Relaxed structures from a DFT study of OH adsorbed on Si-terminated CoSi2(111) precovered with 10.8 O per nm²

They can include metastable forms and reference structures, such as a clean host or a free molecule. Learned potentials proposed many of the starting structures, and made any amorphous part.

A slab (Co36HO13Si72), relaxed in rev-vdW-DF2 with the first 54 atoms held:
122
Lattice="11.3475 0 0 -5.6737 9.8272 0 0 0 27.5" pbc="T T F"
Si 0 2.184 6
Si 3.783 2.184 6
Si 7.565 2.184 6
Si -1.891 5.46 6
Si 1.891 5.46 6
Si 5.674 5.46 6
Si -3.782 8.735 6
Si 0 8.735 6
Si 3.783 8.735 6
Co 1.891 1.092 6.772
Co 5.674 1.092 6.772
Co 9.456 1.092 6.772
Co 0 4.368 6.772
Co 3.783 4.368 6.772
Co 7.565 4.368 6.772
Co -1.891 7.643 6.772
Co 1.891 7.643 6.772
Co 5.674 7.643 6.772
Si 0 0 7.544
Si 3.783 0 7.544
Si 7.565 0 7.544
Si -1.891 3.276 7.544
Si 1.891 3.276 7.544
Si 5.674 3.276 7.544
Si -3.783 6.552 7.544
Si 0 6.552 7.544
Si 3.783 6.552 7.544
Si 1.891 1.092 9.088
Si 5.674 1.092 9.088
Si 9.456 1.092 9.088
Si 0 4.368 9.088
Si 3.783 4.368 9.088
Si 7.565 4.368 9.088
Si -1.891 7.643 9.088
Si 1.891 7.643 9.088
Si 5.674 7.643 9.088
Co 0 0 9.861
Co 3.783 0 9.861
Co 7.565 0 9.861
Co -1.891 3.276 9.861
Co 1.891 3.276 9.861
Co 5.674 3.276 9.861
Co -3.783 6.552 9.861
Co 0 6.552 9.861
Co 3.783 6.552 9.861
Si 0 2.184 10.633
Si 3.783 2.184 10.633
Si 7.565 2.184 10.633
Si -1.891 5.46 10.633
Si 1.891 5.46 10.633
Si 5.674 5.46 10.633
Si -3.782 8.735 10.633
Si 0 8.735 10.633
Si 3.783 8.735 10.633
Si 1.879 3.248 12.147
Si 5.667 9.793 12.144
Si 7.531 0.049 12.165
Si -1.853 3.245 12.169
Si 5.72 3.253 12.161
Si 7.574 6.529 12.159
Si 0.042 6.572 12.162
Si 3.805 6.566 12.17
Si -1.872 9.814 12.181
Co -1.795 5.411 12.914
Co 1.883 5.47 12.909
Co -3.804 8.703 12.936
Co 3.726 8.742 12.916
Co 0.053 2.111 13.049
Co 3.796 2.182 13.026
Co 5.679 5.429 13.027
Co 0.025 8.726 12.987
Co 7.573 2.29 13.194
Si 9.43 1.065 13.544
Si 3.707 4.4 13.492
Si 1.929 1.033 13.649
Si -1.887 7.615 13.61
Si 5.701 1.069 13.693
Si 5.599 7.703 13.733
Si 0.079 4.318 13.752
Si 7.678 4.539 13.754
Si 1.9 7.611 13.838
Si 1.978 5.366 15.189
Si -1.624 5.549 15.162
Si 3.715 8.918 15.238
Si 3.797 1.868 15.335
Si -0.454 2.114 15.255
Si 5.961 5.761 15.253
Si -3.743 8.707 15.253
Si -0.009 8.806 15.328
Si 6.989 3.027 15.457
Co 4.517 4.018 15.505
Co 8.659 1.402 15.65
Co 5.873 1.129 15.928
Co -1.825 7.649 15.896
Co 5.572 7.822 16.049
Co 0.105 4.376 16.094
Co 2.133 7.415 16.172
Co 7.864 5.059 16.277
O 0.552 1.537 16.408
Co 3.483 0.104 16.622
Si 3.951 6.096 16.664
Si 9.206 3.229 16.758
Si 0.051 6.622 16.859
Si 7.639 0.201 17.231
Si 1.866 1.555 17.409
O -0.885 3.749 17.622
Si 3.718 3.712 17.642
O 2.145 3.161 17.722
O 6.138 8.272 17.73
O 2.091 8.521 17.76
O 6.444 1.056 18.028
O -3.194 5.679 17.983
O 3.795 5.299 18.135
Si -2.202 6.957 18.089
Si -3.876 9.055 18.179
Si 4.784 1.073 18.358
O -0.592 6.677 18.42
O 4.578 2.711 18.598
O 1.424 0.723 18.791
O -2.881 8.094 19.112
O 4.609 0.343 19.8
H -1.61 9.363 19.858

A slab (Co36HO13Si72), relaxed in rev-vdW-DF2 with the first 54 atoms held:
122
Lattice="11.3475 0 0 -5.6737 9.8272 0 0 0 27.5" pbc="T T F"
Si 0 2.184 6
Si 3.783 2.184 6
Si 7.565 2.184 6
Si -1.891 5.46 6
Si 1.891 5.46 6
Si 5.674 5.46 6
Si -3.782 8.735 6
Si 0 8.735 6
Si 3.783 8.735 6
Co 1.891 1.092 6.772
Co 5.674 1.092 6.772
Co 9.456 1.092 6.772
Co 0 4.368 6.772
Co 3.783 4.368 6.772
Co 7.565 4.368 6.772
Co -1.891 7.643 6.772
Co 1.891 7.643 6.772
Co 5.674 7.643 6.772
Si 0 0 7.544
Si 3.783 0 7.544
Si 7.565 0 7.544
Si -1.891 3.276 7.544
Si 1.891 3.276 7.544
Si 5.674 3.276 7.544
Si -3.783 6.552 7.544
Si 0 6.552 7.544
Si 3.783 6.552 7.544
Si 1.891 1.092 9.088
Si 5.674 1.092 9.088
Si 9.456 1.092 9.088
Si 0 4.368 9.088
Si 3.783 4.368 9.088
Si 7.565 4.368 9.088
Si -1.891 7.643 9.088
Si 1.891 7.643 9.088
Si 5.674 7.643 9.088
Co 0 0 9.861
Co 3.783 0 9.861
Co 7.565 0 9.861
Co -1.891 3.276 9.861
Co 1.891 3.276 9.861
Co 5.674 3.276 9.861
Co -3.783 6.552 9.861
Co 0 6.552 9.861
Co 3.783 6.552 9.861
Si 0 2.184 10.633
Si 3.783 2.184 10.633
Si 7.565 2.184 10.633
Si -1.891 5.46 10.633
Si 1.891 5.46 10.633
Si 5.674 5.46 10.633
Si -3.782 8.735 10.633
Si 0 8.735 10.633
Si 3.783 8.735 10.633
Si 0.002 0.034 12.166
Si 7.54 0.052 12.161
Si -1.863 3.227 12.204
Si 1.842 3.233 12.176
Si 5.677 3.293 12.16
Si 0.037 6.51 12.165
Si 7.556 6.505 12.167
Si 3.803 6.561 12.155
Si -1.857 9.77 12.152
Co 3.741 2.125 12.889
Co -1.833 5.406 12.944
Co 1.898 5.421 12.939
Co -3.781 8.72 12.934
Co 3.738 8.782 12.874
Co 0.037 8.675 13.013
Co 0.016 2.147 13.132
Co 7.521 2.254 13.066
Co 5.657 5.478 13.071
Si 3.746 4.319 13.516
Si 5.657 1.06 13.609
Si -1.901 7.576 13.558
Si 1.966 7.534 13.734
Si 5.639 7.737 13.656
Si 2.002 1.017 13.804
Si 9.361 1.128 13.795
Si 0.035 4.377 13.836
Si 7.637 4.447 13.765
Si 3.73 8.78 15.04
Si 3.997 2.249 15.185
Si 0.061 1.697 15.273
Si 2.143 5.42 15.288
Si -1.758 5.659 15.259
Si 6.114 6.02 15.31
Si 0.466 8.65 15.271
Si -3.705 8.752 15.269
Si 6.627 2.818 15.36
Co 4.623 4.372 15.539
Co -1.615 8.037 15.703
Co 5.742 0.853 15.947
Co 5.568 8.079 16.006
Co 7.689 4.647 16.096
Co 0.111 4.53 16.187
Co 2.26 7.519 16.186
O 0.91 2.701 16.34
Co 3.169 0.566 16.359
Co 10.142 0.41 16.484
Si 4.177 6.302 16.789
Si 0.018 6.694 16.782
Si 7.566 0.482 17.069
Si 8.99 3.249 17.178
Si 2.027 2.134 17.492
O 8.757 1.615 17.582
O -3.395 5.881 17.585
O 2.405 8.9 17.648
O 5.659 9.159 17.575
O -0.944 3.78 17.661
Si 4.167 3.949 17.732
Si -2.531 7.228 17.668
Si 4.798 1.109 17.942
Si -4.122 9.602 17.911
O 2.588 3.552 18.073
O -0.907 7.081 18.168
O 4.336 5.518 18.283
O 4.994 2.698 18.447
O -3.304 8.358 18.624
O 1.354 1.224 18.718
H -0.648 9.102 19.227
O 5.043 0.249 19.31

A slab (Co36O12Si72), relaxed in rev-vdW-DF2 with the first 54 atoms held:
120
Lattice="11.3475 0 0 -5.6737 9.8272 0 0 0 27.5" pbc="T T F"
Si 0 2.184 6
Si 3.783 2.184 6
Si 7.565 2.184 6
Si -1.891 5.46 6
Si 1.891 5.46 6
Si 5.674 5.46 6
Si -3.782 8.735 6
Si 0 8.735 6
Si 3.783 8.735 6
Co 1.891 1.092 6.772
Co 5.674 1.092 6.772
Co 9.456 1.092 6.772
Co 0 4.368 6.772
Co 3.783 4.368 6.772
Co 7.565 4.368 6.772
Co -1.891 7.643 6.772
Co 1.891 7.643 6.772
Co 5.674 7.643 6.772
Si 0 0 7.544
Si 3.783 0 7.544
Si 7.565 0 7.544
Si -1.891 3.276 7.544
Si 1.891 3.276 7.544
Si 5.674 3.276 7.544
Si -3.783 6.552 7.544
Si 0 6.552 7.544
Si 3.783 6.552 7.544
Si 1.891 1.092 9.088
Si 5.674 1.092 9.088
Si 9.456 1.092 9.088
Si 0 4.368 9.088
Si 3.783 4.368 9.088
Si 7.565 4.368 9.088
Si -1.891 7.643 9.088
Si 1.891 7.643 9.088
Si 5.674 7.643 9.088
Co 0 0 9.861
Co 3.783 0 9.861
Co 7.565 0 9.861
Co -1.891 3.276 9.861
Co 1.891 3.276 9.861
Co 5.674 3.276 9.861
Co -3.783 6.552 9.861
Co 0 6.552 9.861
Co 3.783 6.552 9.861
Si 0 2.184 10.633
Si 3.783 2.184 10.633
Si 7.565 2.184 10.633
Si -1.891 5.46 10.633
Si 1.891 5.46 10.633
Si 5.674 5.46 10.633
Si -3.782 8.735 10.633
Si 0 8.735 10.633
Si 3.783 8.735 10.633
Si -1.865 9.768 12.146
Si -0.004 0.033 12.166
Si 7.534 0.059 12.161
Si -1.856 3.228 12.208
Si 1.847 3.225 12.176
Si 5.675 3.297 12.16
Si 0.034 6.505 12.164
Si 7.553 6.504 12.168
Si 3.801 6.562 12.154
Co 3.746 2.119 12.895
Co -1.835 5.409 12.948
Co 1.897 5.418 12.934
Co -3.793 8.72 12.931
Co 3.726 8.788 12.874
Co 0.028 8.673 12.998
Co 0.026 2.142 13.143
Co 7.521 2.265 13.068
Co 5.653 5.478 13.079
Si 3.744 4.317 13.517
Si 5.663 1.058 13.608
Si -1.906 7.582 13.568
Si 1.957 7.532 13.73
Si 5.629 7.736 13.658
Si 2.017 1.009 13.835
Si 9.357 1.132 13.807
Si 0.037 4.377 13.839
Si 7.639 4.456 13.774
Si 3.718 8.774 15.039
Si 4.006 2.24 15.19
Si 0.053 1.696 15.286
Si 2.139 5.415 15.285
Si -1.759 5.659 15.262
Si 6.104 6.016 15.32
Si 0.44 8.622 15.261
Si -3.716 8.73 15.254
Si 6.636 2.843 15.362
Co 4.589 4.388 15.554
Co -1.639 8.029 15.723
Co 5.809 0.861 15.916
Co 5.559 8.08 16.002
Co 7.693 4.661 16.115
Co 0.108 4.53 16.185
Co 2.242 7.518 16.179
Co 3.125 0.559 16.38
O 0.898 2.699 16.36
Co 10.127 0.4 16.485
Si 4.164 6.328 16.787
Si 0.005 6.686 16.797
Si 7.64 0.508 17.035
Si 9.004 3.279 17.207
Si 2 2.14 17.527
O 8.773 1.653 17.635
O 7.915 5.891 17.61
O 2.452 8.921 17.628
O 5.648 9.15 17.581
O -0.93 3.815 17.686
Si 4.117 4.004 17.746
Si -2.539 7.219 17.707
Si 4.754 1.23 17.757
Si -4.143 9.597 17.934
O 2.558 3.559 18.114
O -0.924 7.029 18.176
O 4.282 5.568 18.301
O 4.982 2.736 18.442
O -3.312 8.363 18.647
O 1.329 1.219 18.744
